Relaxed structures from a DFT study of gaseous Mo(acac)2; name: bis(acetylacetonato)molybdenum

They can include metastable forms and fragments. An ion may have rearranged or come apart. Learned potentials proposed many of the starting structures.

The neutral form of Mo(acac)2 (10 C, 14 H, 1 Mo and 4 O atoms, quintet), relaxed in ωB97X-D3(BJ):
29
pbc="F F F"
Mo 0 0 0
C 3.65 2.449 0.171
C 2.554 1.61 -0.44
O 1.682 1.181 0.383
C 2.561 1.363 -1.826
C 1.605 0.602 -2.524
C 1.743 0.421 -4.017
O 0.594 0.027 -2.004
H 3.196 3.316 0.676
H 4.38 2.798 -0.571
H 4.164 1.857 0.944
H 3.376 1.797 -2.407
H 1.804 -0.655 -4.242
H 0.835 0.804 -4.509
H 2.625 0.932 -4.425
C -1.743 -0.421 4.017
C -1.604 -0.602 2.525
O -0.594 -0.028 2.004
C -2.561 -1.363 1.826
C -2.554 -1.61 0.44
C -3.65 -2.449 -0.171
O -1.682 -1.181 -0.383
H -1.804 0.655 4.241
H -2.626 -0.931 4.425
H -0.836 -0.804 4.509
H -3.375 -1.797 2.407
H -4.38 -2.798 0.571
H -4.165 -1.856 -0.943
H -3.196 -3.316 -0.676

The cation of Mo(acac)2 (10 C, 14 H, 1 Mo and 4 O atoms, charge +1, quartet), relaxed in ωB97X-D3(BJ):
29
pbc="F F F"
Mo 0.004 -0.003 0.006
C 3.324 2.669 -0.701
C 2.518 1.422 -0.877
O 1.432 1.368 -0.168
C 2.917 0.401 -1.744
C 2.189 -0.777 -1.933
C 2.648 -1.848 -2.87
O 1.074 -1.028 -1.319
H 2.7 3.539 -0.961
H 4.23 2.667 -1.318
H 3.598 2.772 0.361
H 3.844 0.53 -2.301
H 2.77 -2.787 -2.308
H 1.867 -2.021 -3.627
H 3.592 -1.588 -3.365
C -1.716 -1.514 3.67
C -1.733 -0.86 2.325
O -0.574 -0.756 1.752
C -2.918 -0.4 1.743
C -2.971 0.215 0.489
C -4.258 0.694 -0.102
O -1.922 0.414 -0.249
H -1.054 -0.942 4.338
H -2.718 -1.581 4.111
H -1.286 -2.523 3.572
H -3.848 -0.527 2.295
H -5.112 0.507 0.56
H -4.178 1.772 -0.311
H -4.419 0.188 -1.067

The anion of Mo(acac)2 (10 C, 14 H, 1 Mo and 4 O atoms, charge -1, quartet), relaxed in ωB97X-D3(BJ):
29
pbc="F F F"
Mo 0.625 0.17 0.108
C 0.342 1.97 -2.498
C 1.268 1.158 -1.61
O 1.665 1.79 -0.452
C 2.309 0.326 -2.302
C 2.612 -0.854 -1.707
C 3.685 -1.807 -2.179
O 1.953 -1.248 -0.617
H -0.182 1.321 -3.221
H 0.908 2.73 -3.075
H -0.407 2.5 -1.887
H 2.841 0.675 -3.197
H 4.457 -1.921 -1.399
H 3.249 -2.805 -2.354
H 4.164 -1.454 -3.105
C -1.999 -2.704 2.31
C -1.494 -1.367 1.797
O -0.453 -1.428 1.08
C -2.196 -0.195 2.147
C -1.825 1.117 1.769
C -2.676 2.282 2.241
O -0.827 1.431 1.064
H -1.206 -3.179 2.909
H -2.91 -2.611 2.919
H -2.198 -3.363 1.451
H -3.084 -0.308 2.772
H -3.529 1.965 2.858
H -2.045 2.977 2.817
H -3.046 2.832 1.361
